Relaxed point defects in Zn2NaAlO4 (Pmn21)

Each is one defect in a periodic cell, named by the atoms that it adds and removes. Nearby atoms may have rearranged, and its site needn't be the most stable one. Unless it was free, the lattice is the bulk crystal's, which may come from another functional.

Li in place of one Zn atom (Al20LiNa20O80Zn39, charge -1), relaxed in r2SCAN:
160
Lattice="-13.4908 0 0 -6.7454 -5.4441 10.3762 -6.7454 10.8882 5.1881" pbc="T T T"
O -11.526 1.8 1.942
O -4.799 1.804 1.938
O -1.97 1.816 1.936
O -8.676 1.796 1.95
O -10.112 -0.745 2.245
O -3.375 -0.738 2.223
Na -13.474 0.94 2.426
Na -6.742 0.917 2.525
Zn -11.791 3.614 2.528
Al -10.126 1.011 2.585
Al -3.376 1.003 2.593
Zn -8.451 3.648 2.567
Zn -15.193 3.662 2.566
Zn -5.043 3.656 2.576
O -10.123 6.639 4.349
O -16.867 1.188 4.354
O -10.102 1.187 4.36
O -16.869 6.642 4.355
O -14.91 -1.814 4.514
O -12.075 -1.816 4.52
O -8.159 -1.819 4.52
O -5.329 -1.815 4.507
O -14.919 3.639 4.529
O -12.08 3.642 4.514
O -8.158 3.631 4.529
O -5.324 3.627 4.532
O -8.169 9.047 4.52
O -18.829 9.068 4.52
O -14.921 9.088 4.531
O -12.076 9.078 4.52
O -13.495 0.73 4.799
O -6.739 0.725 4.83
O -13.502 6.182 4.825
O -6.742 6.168 4.831
Na -16.869 -0.955 5.115
Na -10.116 -0.946 5.101
Zn -11.821 1.783 5.127
Na -16.867 4.506 5.113
Na -10.123 4.49 5.088
Na -16.895 10.01 5.118
Na -10.11 9.954 5.104
Al -13.494 -1.006 5.175
Al -6.741 -1.018 5.187
Zn -15.157 1.779 5.153
Zn -8.409 1.774 5.163
Zn -5.074 1.774 5.173
Al -13.493 4.439 5.178
Al -6.742 4.431 5.19
Zn -18.571 7.235 5.172
Zn -15.169 7.236 5.166
Zn -11.827 7.225 5.156
Zn -8.415 7.214 5.164
Al -13.494 9.884 5.186
Al -6.758 9.891 5.177
O -13.49 -1.204 6.935
O -6.744 -1.221 6.938
O -13.493 4.239 6.939
O -6.743 4.238 6.949
O -20.239 9.647 6.938
O -13.49 9.671 6.941
O -15.437 -3.641 7.096
O -11.537 -3.639 7.117
O -8.694 -3.645 7.119
O -4.777 -3.639 7.095
O -18.281 1.799 7.126
O -15.445 1.802 7.113
O -11.537 1.8 7.097
O -8.694 1.8 7.122
O -18.279 7.241 7.124
O -15.447 7.242 7.12
O -11.538 7.241 7.107
O -8.704 7.237 7.114
O -16.858 -0.743 7.405
O -10.117 -0.74 7.41
O -16.865 4.701 7.421
O -10.119 4.697 7.403
Na -13.49 0.931 7.702
Na -6.743 0.91 7.718
Zn -11.789 3.648 7.745
Na -20.238 6.384 7.706
Na -13.491 6.378 7.698
Zn -11.784 9.094 7.748
Zn -8.45 9.096 7.749
Zn -18.535 -1.817 7.82
Zn -15.199 -1.797 7.76
Zn -11.787 -1.785 7.757
Zn -8.441 -1.791 7.771
Al -16.86 0.988 7.781
Al -10.121 0.999 7.77
Zn -18.531 3.649 7.766
Zn -15.194 3.651 7.754
Zn -8.45 3.652 7.758
Al -16.862 6.44 7.786
Al -10.122 6.436 7.769
Zn -18.529 9.107 7.751
Zn -15.198 9.102 7.756
O -16.836 -4.23 9.53
O -10.124 -4.235 9.54
O -16.862 1.187 9.54
O -10.127 1.206 9.53
O -16.86 6.637 9.543
O -10.119 6.637 9.522
O -18.827 -1.78 9.719
O -14.893 -1.803 9.709
O -12.066 -1.802 9.713
O -8.183 -1.791 9.721
O -21.66 3.641 9.711
O -18.819 3.627 9.718
O -14.91 3.632 9.708
O -12.074 3.637 9.7
O -13.48 -4.711 10.022
O -6.787 -4.731 10.021
O -20.257 0.749 10.023
O -13.488 0.741 10.013
O -20.233 6.172 10.005
O -13.49 6.174 9.991
Zn -8.376 -3.669 10.347
Na -16.876 -1.002 10.307
Na -10.119 -0.935 10.307
Na -16.864 4.499 10.303
Na -10.124 4.51 10.301
Zn -21.909 7.223 10.345
Zn -15.19 -3.669 10.353
Zn -11.821 -3.659 10.356
Li -18.553 -3.623 10.367
Al -20.23 -1.01 10.374
Al -13.486 -1 10.376
Zn -21.914 1.785 10.356
Zn -18.573 1.761 10.352
Zn -15.164 1.778 10.354
Zn -11.823 1.789 10.354
Al -20.238 4.435 10.375
Al -13.491 4.44 10.368
Zn -18.567 7.225 10.354
Zn -15.151 7.222 10.36
Zn -11.818 7.226 10.354
O -20.252 -1.174 12.143
O -13.486 -1.191 12.136
O -20.241 4.24 12.134
O -13.49 4.251 12.125
O -22.204 1.817 12.312
O -18.278 1.811 12.306
O -15.446 1.813 12.306
O -11.541 1.814 12.306
O -16.854 -0.735 12.613
O -10.129 -0.73 12.612
O -23.613 4.712 12.592
O -16.864 4.71 12.607
Na -20.241 0.949 12.892
Na -13.494 0.946 12.906
Zn -18.531 3.662 12.944
Zn -15.189 3.666 12.95
Na -20.242 6.383 12.908
Al -23.618 1.008 12.974
Al -16.862 1 12.966
Zn -21.955 3.673 12.954
Zn -11.786 3.674 12.952
Na -13.462 6.402 12.954
Al -23.602 6.458 12.988
Al -16.862 6.451 12.974
